Relaxed surfaces of AlIr2O6 (P321)

Miller indices refer to the conventional cell with roughly a = 8.6 Å, c = 4.3 Å. A slab's termination, or an adsorbate's site, needn't be the most stable one. Unless it was free, the lattice is the bulk crystal's, which may come from another functional.

A (11-21) slab (9 Al, 18 Ir and 54 O atoms), relaxed in RPBE with the first 30 atoms held:
81
Lattice="9.6468 0 0 -1.8778 9.4623 0 0 0 23.405" pbc="T T F"
O 5.638 4.328 10.124
O 1.906 7.618 10.221
O -0.187 1.165 10.318
O 4.609 0.593 10.696
O 0.834 3.541 10.716
O 6.704 6.846 10.831
Al 8.738 2.809 10.959
Al 1.081 9.15 11
O 6.984 2.093 11.181
O 3.147 5.054 11.155
O -0.582 8.27 11.308
Ir 6.443 0.154 11.453
Ir -1.103 6.349 11.453
Ir 2.601 3.168 11.563
O 7.993 4.439 11.611
O 2.133 1.206 11.806
O 4.213 7.671 11.784
Ir 6.139 3.717 11.959
Ir 2.451 6.745 11.959
Ir 0.333 0.406 12.082
O 6.308 9.002 12.231
O 0.694 5.866 12.269
O 4.383 2.813 12.386
Al 5.891 7.175 12.51
O 9.117 2.126 12.698
O 1.649 8.421 12.669
O 5.41 5.368 12.815
O 7.602 6.719 13.184
O 5.747 0.548 13.281
O 1.777 3.557 13.379
O -0.204 5.14 7.251
O 5.491 8.232 7.311
O 0.858 7.538 7.52
O 8.595 1.051 7.574
O 4.828 4.374 7.747
Al 6.898 0.417 7.992
O 3.056 9.235 7.992
O 1.109 2.648 8.073
Al -0.745 6.729 8.05
O 7.066 5.903 8.188
O 6.029 2.042 8.293
Ir 6.558 4.004 8.43
Ir 2.503 7.308 8.412
Ir 0.581 0.874 8.497
O 2.234 5.277 8.622
O 7.952 8.253 8.557
Ir 0.475 4.305 8.845
Ir 4.192 1.327 8.93
Ir 6.105 7.468 8.958
O 4.296 6.641 9.103
O 8.363 3.464 9.198
O 2.408 0.45 9.315
Al 3.901 4.779 9.328
O 3.429 2.98 9.742
O -0.291 6.016 9.664
O 5.266 9.212 9.663
O 6.562 3.034 13.766
O 2.793 5.958 13.799
O -0.984 9.244 13.854
Al 1.035 5.265 14.145
Al 4.932 2.122 14.153
O 5.104 7.439 14.215
O 3.251 1.225 14.426
Ir 8.402 2.536 14.47
O -0.755 4.513 14.452
Ir 4.591 5.526 14.58
Ir 0.889 8.774 14.561
O 0.267 6.861 14.761
O 8.059 0.588 15.046
O 4.08 3.603 15.001
Ir 7.927 6.211 15.041
Ir 4.316 9.15 14.99
Ir 2.221 2.834 15.117
O 2.656 8.329 15.307
O 0.435 1.976 15.418
Al 0.168 0.05 15.496
O 6.262 5.352 15.481
O 5.599 1.34 15.7
O 1.582 4.474 15.778
O 7.483 7.778 15.971
O -0.004 9.244 16.195

A (11-21) slab (9 Al, 18 Ir and 54 O atoms), relaxed in RPBE with the first 52 atoms held:
81
Lattice="9.6468 0 0 -1.8778 9.4623 0 0 0 23.405" pbc="T T F"
O -0.004 9.244 5.96
O 7.483 7.778 6.184
O 1.582 4.474 6.377
O 5.599 1.34 6.455
Al 0.168 0.05 6.659
O 0.435 1.976 6.737
O 6.262 5.352 6.673
O 2.656 8.329 6.848
Ir 2.221 2.834 7.038
O 8.059 0.588 7.109
Ir 7.927 6.211 7.114
O 4.08 3.603 7.154
Ir 4.316 9.15 7.165
O 0.267 6.861 7.394
Ir 4.591 5.526 7.575
Ir 0.889 8.774 7.593
O 3.251 1.225 7.729
Ir 8.402 2.536 7.685
O -0.755 4.513 7.703
O 5.104 7.439 7.94
Al 4.932 2.122 8.002
Al 1.035 5.265 8.01
O -0.984 9.244 8.301
O 6.562 3.034 8.389
O 2.793 5.958 8.356
O 1.777 3.557 8.776
O 5.747 0.548 8.874
O 7.602 6.719 8.971
O 5.41 5.368 9.34
O 9.117 2.126 9.457
O 1.649 8.421 9.486
Al 5.891 7.175 9.645
O 4.383 2.813 9.769
O 0.694 5.866 9.886
O 6.308 9.002 9.924
Ir 0.333 0.406 10.073
Ir 6.139 3.717 10.196
Ir 2.451 6.745 10.196
O 2.133 1.206 10.349
O 4.213 7.671 10.371
O 7.993 4.439 10.544
Ir 2.601 3.168 10.592
Ir 6.443 0.154 10.702
Ir -1.103 6.349 10.702
O -0.582 8.27 10.847
O 6.984 2.093 10.974
O 3.147 5.054 11
Al 8.738 2.809 11.196
Al 1.081 9.15 11.155
O 6.704 6.846 11.324
O 0.834 3.541 11.439
O 4.609 0.593 11.459
O 9.408 1.124 11.83
O 1.872 7.594 11.908
O 5.565 4.3 11.996
O 3.404 2.974 12.418
O -0.304 6.013 12.492
O 5.252 9.207 12.492
O 2.393 0.445 12.836
Al 3.868 4.782 12.823
O 8.346 3.462 12.952
O 4.277 6.642 13.042
Ir 4.174 1.326 13.224
Ir 6.089 7.465 13.193
Ir 0.457 4.305 13.312
O 2.211 5.278 13.534
O 7.935 8.248 13.601
Ir 0.565 0.87 13.654
Ir 6.53 4.005 13.695
Ir 2.485 7.312 13.731
O 6.01 2.041 13.849
O 7.044 5.894 13.947
O 1.089 2.642 14.075
Al -0.758 6.73 14.104
Al 6.883 0.419 14.16
O 3.043 9.233 14.155
O 4.806 4.376 14.392
O 8.577 1.052 14.576
O 0.842 7.544 14.626
O 5.472 8.229 14.839
O -0.225 5.143 14.905

A (11-21) slab with C added as an adsorbate (9 Al, 1 C, 18 Ir and 54 O atoms), relaxed in RPBE with the first 52 atoms held:
82
Lattice="9.6468 0 0 -1.8778 9.4623 0 0 0 23.405" pbc="T T F"
O -0.004 9.244 5.96
O 7.483 7.778 6.184
O 1.582 4.474 6.377
O 5.599 1.34 6.455
Al 0.168 0.05 6.659
O 0.435 1.976 6.737
O 6.262 5.352 6.673
O 2.656 8.329 6.848
Ir 2.221 2.834 7.038
O 8.059 0.588 7.109
Ir 7.927 6.211 7.114
O 4.08 3.603 7.154
Ir 4.316 9.15 7.165
O 0.267 6.861 7.394
Ir 4.591 5.526 7.575
Ir 0.889 8.774 7.593
O 3.251 1.225 7.729
Ir 8.402 2.536 7.685
O -0.755 4.513 7.703
O 5.104 7.439 7.94
Al 4.932 2.122 8.002
Al 1.035 5.265 8.01
O -0.984 9.244 8.301
O 6.562 3.034 8.389
O 2.793 5.958 8.356
O 1.777 3.557 8.776
O 5.747 0.548 8.874
O 7.602 6.719 8.971
O 5.41 5.368 9.34
O 9.117 2.126 9.457
O 1.649 8.421 9.486
Al 5.891 7.175 9.645
O 4.383 2.813 9.769
O 0.694 5.866 9.886
O 6.308 9.002 9.924
Ir 0.333 0.406 10.073
Ir 6.139 3.717 10.196
Ir 2.451 6.745 10.196
O 2.133 1.206 10.349
O 4.213 7.671 10.371
O 7.993 4.439 10.544
Ir 2.601 3.168 10.592
Ir 6.443 0.154 10.702
Ir -1.103 6.349 10.702
O -0.582 8.27 10.847
O 6.984 2.093 10.974
O 3.147 5.054 11
Al 8.738 2.809 11.196
Al 1.081 9.15 11.155
O 6.704 6.846 11.324
O 0.834 3.541 11.439
O 4.609 0.593 11.459
O 9.415 1.132 11.829
O 5.603 4.337 11.925
O 1.875 7.591 11.906
O 3.44 2.967 12.408
O -0.289 6.014 12.487
O 5.254 9.198 12.494
O 2.405 0.453 12.834
Al 3.984 4.76 12.784
O 8.371 3.468 12.971
O 4.313 6.632 13.041
Ir 4.186 1.315 13.229
Ir 6.116 7.467 13.188
Ir 0.5 4.315 13.3
O 2.272 5.262 13.496
Ir 0.573 0.88 13.647
O 7.958 8.266 13.565
Ir 2.512 7.285 13.714
O 6.01 1.982 13.918
O 1.102 2.65 14.072
Ir 6.641 3.956 14.071
O 7.098 5.961 14.052
Al -0.763 6.73 14.1
O 3.049 9.199 14.139
Al 6.891 0.392 14.175
O 4.801 4.337 14.413
O 8.598 1.029 14.578
O 0.862 7.521 14.597
O 5.512 8.218 14.843
O -0.127 5.167 14.9
C 7.346 3.75 15.621

A (11-21) slab with C added as an adsorbate (9 Al, 1 C, 18 Ir and 54 O atoms), relaxed in RPBE with the first 53 atoms held:
82
Lattice="9.6468 0 0 -1.8778 9.4623 0 0 0 23.405" pbc="T T F"
O -0.204 5.14 6.001
O 5.491 8.232 6.061
O 8.595 1.051 6.324
O 0.858 7.538 6.27
O 4.828 4.374 6.497
Al 6.898 0.417 6.742
O 3.056 9.235 6.742
O 1.109 2.648 6.823
Al -0.745 6.729 6.8
O 7.066 5.903 6.938
O 6.029 2.042 7.043
Ir 0.581 0.874 7.247
Ir 6.558 4.004 7.18
Ir 2.503 7.308 7.162
O 7.952 8.253 7.307
O 2.234 5.277 7.372
Ir 0.475 4.305 7.595
Ir 4.192 1.327 7.68
Ir 6.105 7.468 7.708
O 8.363 3.464 7.948
O 4.296 6.641 7.853
O 2.408 0.45 8.065
Al 3.901 4.779 8.078
O -0.291 6.016 8.414
O 5.266 9.212 8.413
O 3.429 2.98 8.492
O 5.638 4.328 8.874
O 1.906 7.618 8.971
O -0.187 1.165 9.068
O 4.609 0.593 9.446
O 0.834 3.541 9.466
O 6.704 6.846 9.581
Al 8.738 2.809 9.709
Al 1.081 9.15 9.75
O 6.984 2.093 9.931
O 3.147 5.054 9.905
O -0.582 8.27 10.058
Ir 6.443 0.154 10.203
Ir -1.103 6.349 10.203
Ir 2.601 3.168 10.313
O 7.993 4.439 10.361
O 4.213 7.671 10.534
O 2.133 1.206 10.556
Ir 6.139 3.717 10.709
Ir 2.451 6.745 10.709
Ir 0.333 0.406 10.832
O 0.694 5.866 11.019
O 6.308 9.002 10.981
O 4.383 2.813 11.136
Al 5.891 7.175 11.26
O 9.117 2.126 11.448
O 1.649 8.421 11.419
O 5.41 5.368 11.565
O 7.613 6.756 11.917
O 5.783 0.634 12.012
O 1.729 3.598 12.075
O 6.505 3.084 12.55
O 2.775 5.971 12.543
O -0.995 9.277 12.612
Al 4.908 2.163 12.899
Al 0.979 5.309 12.876
O 5.099 7.469 12.952
O 3.228 1.259 13.147
O -0.814 4.628 13.155
Ir 4.572 5.558 13.329
Ir 0.876 8.811 13.307
O 0.25 6.915 13.511
Ir 8.268 2.686 13.6
O 4.035 3.649 13.739
Ir 4.291 9.176 13.716
Ir 2.192 2.877 13.811
Ir 7.9 6.3 13.805
O 8.022 0.6 13.87
O 2.644 8.33 13.997
O 0.442 1.986 14.221
O 6.24 5.444 14.244
Al 0.152 0.113 14.253
O 5.505 1.331 14.448
O 1.508 4.499 14.483
O 7.496 7.841 14.768
O 0 9.275 14.936
C 7.615 3.05 15.137

A (11-21) slab with C added as an adsorbate (9 Al, 1 C, 18 Ir and 54 O atoms), relaxed in RPBE with the first 53 atoms held:
82
Lattice="9.6468 0 0 -1.8778 9.4623 0 0 0 23.405" pbc="T T F"
O -0.204 5.14 6.001
O 5.491 8.232 6.061
O 8.595 1.051 6.324
O 0.858 7.538 6.27
O 4.828 4.374 6.497
Al 6.898 0.417 6.742
O 3.056 9.235 6.742
O 1.109 2.648 6.823
Al -0.745 6.729 6.8
O 7.066 5.903 6.938
O 6.029 2.042 7.043
Ir 0.581 0.874 7.247
Ir 6.558 4.004 7.18
Ir 2.503 7.308 7.162
O 7.952 8.253 7.307
O 2.234 5.277 7.372
Ir 0.475 4.305 7.595
Ir 4.192 1.327 7.68
Ir 6.105 7.468 7.708
O 8.363 3.464 7.948
O 4.296 6.641 7.853
O 2.408 0.45 8.065
Al 3.901 4.779 8.078
O -0.291 6.016 8.414
O 5.266 9.212 8.413
O 3.429 2.98 8.492
O 5.638 4.328 8.874
O 1.906 7.618 8.971
O -0.187 1.165 9.068
O 4.609 0.593 9.446
O 0.834 3.541 9.466
O 6.704 6.846 9.581
Al 8.738 2.809 9.709
Al 1.081 9.15 9.75
O 6.984 2.093 9.931
O 3.147 5.054 9.905
O -0.582 8.27 10.058
Ir 6.443 0.154 10.203
Ir -1.103 6.349 10.203
Ir 2.601 3.168 10.313
O 7.993 4.439 10.361
O 4.213 7.671 10.534
O 2.133 1.206 10.556
Ir 6.139 3.717 10.709
Ir 2.451 6.745 10.709
Ir 0.333 0.406 10.832
O 0.694 5.866 11.019
O 6.308 9.002 10.981
O 4.383 2.813 11.136
Al 5.891 7.175 11.26
O 9.117 2.126 11.448
O 1.649 8.421 11.419
O 5.41 5.368 11.565
O 7.615 6.85 11.909
O 1.753 3.643 12.081
O 5.938 0.563 12.153
O 2.788 5.982 12.536
O 6.57 3.09 12.559
O -1.022 9.391 12.655
Al 4.972 2.073 12.845
Al 1.034 5.407 12.948
O 5.003 7.333 12.852
O 3.249 1.278 13.154
Ir 8.489 2.784 13.201
O -0.74 4.708 13.327
Ir 4.589 5.493 13.34
Ir 0.787 8.881 13.344
O 0.195 7.007 13.548
Ir 5.261 9.074 13.529
O 4.174 3.583 13.744
Ir 2.303 2.959 13.813
Ir 7.848 6.393 13.795
O 0.55 2.207 14.106
O 8.122 1.148 14.217
Al 0.212 0.323 14.35
O 6.222 5.505 14.319
O 6.965 8.219 14.437
O 2.641 8.491 14.403
C 3.51 9.417 14.437
O 1.755 4.632 14.509
O 5.244 1.194 14.677
O -0.068 9.346 15.035

A (11-21) slab (9 Al, 18 Ir and 54 O atoms), relaxed in RPBE with the first 53 atoms held:
81
Lattice="9.6468 0 0 -1.8778 9.4623 0 0 0 23.405" pbc="T T F"
O -0.204 5.14 6.001
O 5.491 8.232 6.061
O 8.595 1.051 6.324
O 0.858 7.538 6.27
O 4.828 4.374 6.497
Al 6.898 0.417 6.742
O 3.056 9.235 6.742
O 1.109 2.648 6.823
Al -0.745 6.729 6.8
O 7.066 5.903 6.938
O 6.029 2.042 7.043
Ir 0.581 0.874 7.247
Ir 6.558 4.004 7.18
Ir 2.503 7.308 7.162
O 7.952 8.253 7.307
O 2.234 5.277 7.372
Ir 0.475 4.305 7.595
Ir 4.192 1.327 7.68
Ir 6.105 7.468 7.708
O 8.363 3.464 7.948
O 4.296 6.641 7.853
O 2.408 0.45 8.065
Al 3.901 4.779 8.078
O -0.291 6.016 8.414
O 5.266 9.212 8.413
O 3.429 2.98 8.492
O 5.638 4.328 8.874
O 1.906 7.618 8.971
O -0.187 1.165 9.068
O 4.609 0.593 9.446
O 0.834 3.541 9.466
O 6.704 6.846 9.581
Al 8.738 2.809 9.709
Al 1.081 9.15 9.75
O 6.984 2.093 9.931
O 3.147 5.054 9.905
O -0.582 8.27 10.058
Ir 6.443 0.154 10.203
Ir -1.103 6.349 10.203
Ir 2.601 3.168 10.313
O 7.993 4.439 10.361
O 4.213 7.671 10.534
O 2.133 1.206 10.556
Ir 6.139 3.717 10.709
Ir 2.451 6.745 10.709
Ir 0.333 0.406 10.832
O 0.694 5.866 11.019
O 6.308 9.002 10.981
O 4.383 2.813 11.136
Al 5.891 7.175 11.26
O 9.117 2.126 11.448
O 1.649 8.421 11.419
O 5.41 5.368 11.565
O 7.617 6.748 11.917
O 5.78 0.635 12.005
O 1.737 3.606 12.075
O 6.561 3.064 12.521
O 2.789 5.974 12.55
O -0.988 9.253 12.604
Al 4.919 2.153 12.9
Al 1.019 5.292 12.881
O 5.103 7.459 12.958
O 3.239 1.246 13.155
Ir 8.395 2.556 13.212
O -0.765 4.536 13.191
Ir 4.584 5.545 13.327
Ir 0.883 8.794 13.308
O 0.262 6.883 13.512
O 4.061 3.628 13.733
Ir 4.31 9.18 13.714
O 8.053 0.611 13.786
Ir 2.199 2.858 13.826
Ir 7.919 6.232 13.785
O 2.657 8.355 14.032
O 0.43 1.992 14.148
Al 0.16 0.067 14.242
O 6.258 5.373 14.227
O 5.584 1.362 14.436
O 1.56 4.488 14.504
O 7.472 7.799 14.717
O -0.01 9.265 14.94

A (11-21) slab with O added as an adsorbate (9 Al, 18 Ir and 55 O atoms), relaxed in RPBE with the first 52 atoms held:
82
Lattice="9.6468 0 0 -1.8778 9.4623 0 0 0 23.405" pbc="T T F"
O -0.004 9.244 5.96
O 7.483 7.778 6.184
O 1.582 4.474 6.377
O 5.599 1.34 6.455
Al 0.168 0.05 6.659
O 0.435 1.976 6.737
O 6.262 5.352 6.673
O 2.656 8.329 6.848
Ir 2.221 2.834 7.038
O 8.059 0.588 7.109
Ir 7.927 6.211 7.114
O 4.08 3.603 7.154
Ir 4.316 9.15 7.165
O 0.267 6.861 7.394
Ir 4.591 5.526 7.575
Ir 0.889 8.774 7.593
O 3.251 1.225 7.729
Ir 8.402 2.536 7.685
O -0.755 4.513 7.703
O 5.104 7.439 7.94
Al 4.932 2.122 8.002
Al 1.035 5.265 8.01
O -0.984 9.244 8.301
O 6.562 3.034 8.389
O 2.793 5.958 8.356
O 1.777 3.557 8.776
O 5.747 0.548 8.874
O 7.602 6.719 8.971
O 5.41 5.368 9.34
O 9.117 2.126 9.457
O 1.649 8.421 9.486
Al 5.891 7.175 9.645
O 4.383 2.813 9.769
O 0.694 5.866 9.886
O 6.308 9.002 9.924
Ir 0.333 0.406 10.073
Ir 6.139 3.717 10.196
Ir 2.451 6.745 10.196
O 2.133 1.206 10.349
O 4.213 7.671 10.371
O 7.993 4.439 10.544
Ir 2.601 3.168 10.592
Ir 6.443 0.154 10.702
Ir -1.103 6.349 10.702
O -0.582 8.27 10.847
O 6.984 2.093 10.974
O 3.147 5.054 11
Al 8.738 2.809 11.196
Al 1.081 9.15 11.155
O 6.704 6.846 11.324
O 0.834 3.541 11.439
O 4.609 0.593 11.459
O 9.415 1.13 11.828
O 1.871 7.59 11.904
O 5.667 4.27 12.05
O 3.431 2.972 12.413
O -0.306 6.02 12.492
O 5.249 9.21 12.499
O 2.394 0.452 12.827
Al 3.939 4.772 12.769
O 8.338 3.451 12.939
O 4.3 6.635 13.028
Ir 4.178 1.312 13.229
Ir 6.099 7.478 13.192
Ir 0.461 4.322 13.301
O 2.25 5.259 13.509
Ir 0.567 0.881 13.647
O 7.944 8.266 13.575
Ir 2.495 7.286 13.715
O 5.983 1.999 13.929
Ir 6.576 3.986 13.915
O 7.076 5.952 14.026
O 1.076 2.651 14.071
Al -0.78 6.732 14.11
O 3.035 9.199 14.135
Al 6.888 0.417 14.183
O 4.808 4.373 14.381
O 8.599 1.028 14.585
O 0.85 7.514 14.608
O 5.484 8.227 14.842
O -0.149 5.16 14.904
O 7.388 3.727 15.451

A (11-21) slab with O added as an adsorbate (9 Al, 18 Ir and 55 O atoms), relaxed in RPBE with the first 53 atoms held:
82
Lattice="9.6468 0 0 -1.8778 9.4623 0 0 0 23.405" pbc="T T F"
O -0.204 5.14 6.001
O 5.491 8.232 6.061
O 8.595 1.051 6.324
O 0.858 7.538 6.27
O 4.828 4.374 6.497
Al 6.898 0.417 6.742
O 3.056 9.235 6.742
O 1.109 2.648 6.823
Al -0.745 6.729 6.8
O 7.066 5.903 6.938
O 6.029 2.042 7.043
Ir 0.581 0.874 7.247
Ir 6.558 4.004 7.18
Ir 2.503 7.308 7.162
O 7.952 8.253 7.307
O 2.234 5.277 7.372
Ir 0.475 4.305 7.595
Ir 4.192 1.327 7.68
Ir 6.105 7.468 7.708
O 8.363 3.464 7.948
O 4.296 6.641 7.853
O 2.408 0.45 8.065
Al 3.901 4.779 8.078
O -0.291 6.016 8.414
O 5.266 9.212 8.413
O 3.429 2.98 8.492
O 5.638 4.328 8.874
O 1.906 7.618 8.971
O -0.187 1.165 9.068
O 4.609 0.593 9.446
O 0.834 3.541 9.466
O 6.704 6.846 9.581
Al 8.738 2.809 9.709
Al 1.081 9.15 9.75
O 6.984 2.093 9.931
O 3.147 5.054 9.905
O -0.582 8.27 10.058
Ir 6.443 0.154 10.203
Ir -1.103 6.349 10.203
Ir 2.601 3.168 10.313
O 7.993 4.439 10.361
O 4.213 7.671 10.534
O 2.133 1.206 10.556
Ir 6.139 3.717 10.709
Ir 2.451 6.745 10.709
Ir 0.333 0.406 10.832
O 0.694 5.866 11.019
O 6.308 9.002 10.981
O 4.383 2.813 11.136
Al 5.891 7.175 11.26
O 9.117 2.126 11.448
O 1.649 8.421 11.419
O 5.41 5.368 11.565
O 7.615 6.747 11.916
O 5.8 0.523 12.065
O 1.736 3.606 12.076
O 6.565 3.045 12.523
O 2.789 5.967 12.539
O -0.977 9.253 12.603
Al 4.95 2.088 12.856
Al 1.024 5.293 12.894
O 5.108 7.469 12.98
O 3.254 1.242 13.139
Ir 8.414 2.567 13.208
O -0.757 4.529 13.202
Ir 4.573 5.541 13.314
Ir 0.894 8.799 13.307
O 0.263 6.876 13.516
O 4.098 3.599 13.714
O 8.096 0.647 13.78
Ir 2.233 2.866 13.815
Ir 7.918 6.232 13.785
Ir 4.361 9.132 13.914
O 2.635 8.302 14.008
O 0.464 2.008 14.133
Al 0.175 0.082 14.249
O 6.257 5.381 14.214
O 5.55 1.335 14.445
O 1.615 4.499 14.503
O 7.523 7.792 14.719
O 0.007 9.274 14.933
O 4.961 8.576 15.477

A (11-21) slab (9 Al, 18 Ir and 54 O atoms), relaxed in RPBE with the first 41 atoms held:
81
Lattice="9.6468 0 0 -1.8778 9.4623 0 0 0 23.405" pbc="T T F"
O -0.204 5.14 6.001
O 5.491 8.232 6.061
O 8.595 1.051 6.324
O 0.858 7.538 6.27
O 4.828 4.374 6.497
Al 6.898 0.417 6.742
O 3.056 9.235 6.742
O 1.109 2.648 6.823
Al -0.745 6.729 6.8
O 7.066 5.903 6.938
O 6.029 2.042 7.043
Ir 0.581 0.874 7.247
Ir 6.558 4.004 7.18
Ir 2.503 7.308 7.162
O 7.952 8.253 7.307
O 2.234 5.277 7.372
Ir 0.475 4.305 7.595
Ir 4.192 1.327 7.68
Ir 6.105 7.468 7.708
O 8.363 3.464 7.948
O 4.296 6.641 7.853
O 2.408 0.45 8.065
Al 3.901 4.779 8.078
O -0.291 6.016 8.414
O 5.267 9.212 8.413
O 3.429 2.98 8.492
O 5.638 4.328 8.874
O 1.906 7.618 8.971
O -0.187 1.165 9.068
O 4.609 0.593 9.446
O 0.834 3.541 9.466
O 6.704 6.846 9.581
Al 8.738 2.809 9.709
Al 1.081 9.15 9.75
O 6.984 2.093 9.931
O 3.147 5.054 9.905
O -0.582 8.27 10.058
Ir 6.443 0.154 10.203
Ir -1.103 6.349 10.203
Ir 2.601 3.168 10.313
O 7.993 4.439 10.361
O 2.154 1.211 10.544
O 4.199 7.677 10.503
Ir 6.149 3.728 10.703
Ir 2.442 6.727 10.714
Ir 0.354 0.402 10.819
O 6.301 9.022 11.014
O 0.671 5.881 11.086
O 4.382 2.851 11.19
Al 5.873 7.221 11.237
O 1.654 8.426 11.426
O 9.162 2.123 11.453
O 5.402 5.409 11.489
O 7.609 6.751 11.91
O 5.786 0.644 12.005
O 1.739 3.608 12.082
O 6.577 3.08 12.517
O 2.793 5.969 12.548
O -0.971 9.258 12.598
Al 4.936 2.17 12.912
Al 1.022 5.297 12.912
O 5.099 7.472 12.938
O 3.256 1.256 13.165
Ir 8.411 2.564 13.207
O -0.755 4.54 13.21
Ir 4.597 5.553 13.291
Ir 0.896 8.805 13.313
O 0.271 6.896 13.535
Ir 4.323 9.191 13.713
O 8.067 0.622 13.782
Ir 2.217 2.87 13.831
O 4.076 3.645 13.75
Ir 7.928 6.248 13.774
O 2.67 8.368 14.037
O 0.446 2.002 14.147
Al 0.173 0.079 14.236
O 6.266 5.383 14.188
O 5.606 1.375 14.442
O 1.582 4.497 14.521
O 7.478 7.811 14.707
O -0.001 9.279 14.941

A (11-21) slab (9 Al, 18 Ir and 54 O atoms), relaxed in RPBE with the first 40 atoms held:
81
Lattice="9.6468 0 0 -1.8778 9.4623 0 0 0 23.405" pbc="T T F"
O -0.005 9.244 5.96
O 7.483 7.778 6.184
O 1.582 4.474 6.377
O 5.599 1.34 6.455
Al 0.168 0.05 6.659
O 0.435 1.976 6.737
O 6.262 5.352 6.674
O 2.656 8.329 6.848
Ir 2.221 2.834 7.038
O 8.059 0.588 7.109
Ir 7.927 6.211 7.114
O 4.08 3.603 7.154
Ir 4.316 9.15 7.165
O 0.267 6.861 7.394
Ir 4.591 5.526 7.575
Ir 0.889 8.774 7.594
O 3.251 1.225 7.729
Ir 8.402 2.536 7.685
O -0.755 4.513 7.703
O 5.104 7.439 7.94
Al 4.932 2.122 8.002
Al 1.035 5.265 8.01
O -0.984 9.244 8.301
O 6.562 3.034 8.389
O 2.793 5.958 8.356
O 1.777 3.557 8.776
O 5.747 0.548 8.874
O 7.602 6.719 8.971
O 5.41 5.368 9.34
O 9.117 2.126 9.457
O 1.649 8.421 9.486
Al 5.891 7.175 9.645
O 4.383 2.813 9.769
O 0.694 5.866 9.886
O 6.308 9.002 9.924
Ir 0.333 0.406 10.073
Ir 6.139 3.717 10.196
Ir 2.451 6.745 10.196
O 2.133 1.206 10.349
O 4.213 7.671 10.371
O 8.002 4.421 10.508
Ir 2.602 3.161 10.597
Ir 6.44 0.143 10.682
Ir -1.09 6.337 10.678
O -0.597 8.28 10.874
O 6.977 2.098 11.002
O 3.121 5.054 11.045
Al 8.72 2.824 11.215
Al 1.044 9.157 11.15
O 4.591 0.568 11.446
O 6.707 6.825 11.35
O 0.83 3.5 11.485
O 9.399 1.118 11.83
O 1.863 7.591 11.904
O 5.563 4.298 11.997
O 3.409 2.965 12.419
O -0.303 6 12.482
O 5.244 9.197 12.48
O 2.384 0.445 12.838
Al 3.862 4.776 12.834
O 8.339 3.463 12.963
O 4.274 6.635 13.047
Ir 4.173 1.316 13.212
Ir 6.085 7.459 13.195
Ir 0.454 4.297 13.33
O 2.208 5.27 13.556
O 7.928 8.244 13.6
Ir 0.558 0.868 13.655
Ir 6.522 4.002 13.701
Ir 2.478 7.306 13.726
O 6.003 2.035 13.845
O 7.039 5.89 13.958
Al 6.876 0.415 14.147
O 1.081 2.635 14.1
Al -0.764 6.726 14.091
O 3.038 9.224 14.145
O 4.799 4.369 14.399
O 8.567 1.049 14.57
O 0.833 7.543 14.614
O 5.467 8.231 14.835
O -0.231 5.15 14.91

A (11-21) slab with H added as an adsorbate (9 Al, 1 H, 18 Ir and 54 O atoms), relaxed in RPBE with the first 40 atoms held:
82
Lattice="9.6468 0 0 -1.8778 9.4623 0 0 0 23.405" pbc="T T F"
O -0.005 9.244 5.96
O 7.483 7.778 6.184
O 1.582 4.474 6.377
O 5.599 1.34 6.455
Al 0.168 0.05 6.659
O 0.435 1.976 6.737
O 6.262 5.352 6.674
O 2.656 8.329 6.848
Ir 2.221 2.834 7.038
O 8.059 0.588 7.109
Ir 7.927 6.211 7.114
O 4.08 3.603 7.154
Ir 4.316 9.15 7.165
O 0.267 6.861 7.394
Ir 4.591 5.526 7.575
Ir 0.889 8.774 7.594
O 3.251 1.225 7.729
Ir 8.402 2.536 7.685
O -0.755 4.513 7.703
O 5.104 7.439 7.94
Al 4.932 2.122 8.002
Al 1.035 5.265 8.01
O -0.984 9.244 8.301
O 6.562 3.034 8.389
O 2.793 5.958 8.356
O 1.777 3.557 8.776
O 5.747 0.548 8.874
O 7.602 6.719 8.971
O 5.41 5.368 9.34
O 9.117 2.126 9.457
O 1.649 8.421 9.486
Al 5.891 7.175 9.645
O 4.383 2.813 9.769
O 0.694 5.866 9.886
O 6.308 9.002 9.924
Ir 0.333 0.406 10.073
Ir 6.139 3.717 10.196
Ir 2.451 6.745 10.196
O 2.133 1.206 10.349
O 4.213 7.671 10.371
O 8 4.422 10.503
Ir 2.606 3.163 10.595
Ir 6.439 0.141 10.681
Ir -1.091 6.335 10.682
O -0.596 8.279 10.877
O 6.973 2.094 10.999
O 3.114 5.057 11.054
Al 1.046 9.157 11.148
Al 8.709 2.816 11.205
O 4.591 0.569 11.444
O 6.71 6.823 11.351
O 0.822 3.495 11.467
O 9.4 1.118 11.829
O 1.862 7.587 11.904
O 5.562 4.296 11.998
O 3.407 2.974 12.422
O -0.289 5.979 12.501
O 5.247 9.194 12.479
O 2.387 0.455 12.833
Al 3.855 4.783 12.847
O 8.328 3.473 12.935
O 4.29 6.638 13.044
Ir 4.176 1.325 13.21
Ir 6.094 7.46 13.196
Ir 0.471 4.275 13.277
Ir 0.566 0.87 13.649
O 2.217 5.285 13.614
O 7.935 8.251 13.591
Ir 6.53 4.002 13.702
Ir 2.5 7.322 13.722
O 6.004 2.04 13.852
O 7.073 5.892 13.959
Al 6.886 0.416 14.141
O 1.063 2.644 14.102
Al -0.738 6.769 14.076
O 3.044 9.23 14.127
O 4.808 4.383 14.402
O 8.571 1.058 14.56
O 0.845 7.566 14.634
O 5.477 8.236 14.84
O -0.262 5.181 15.046
H 0.502 5.34 15.629
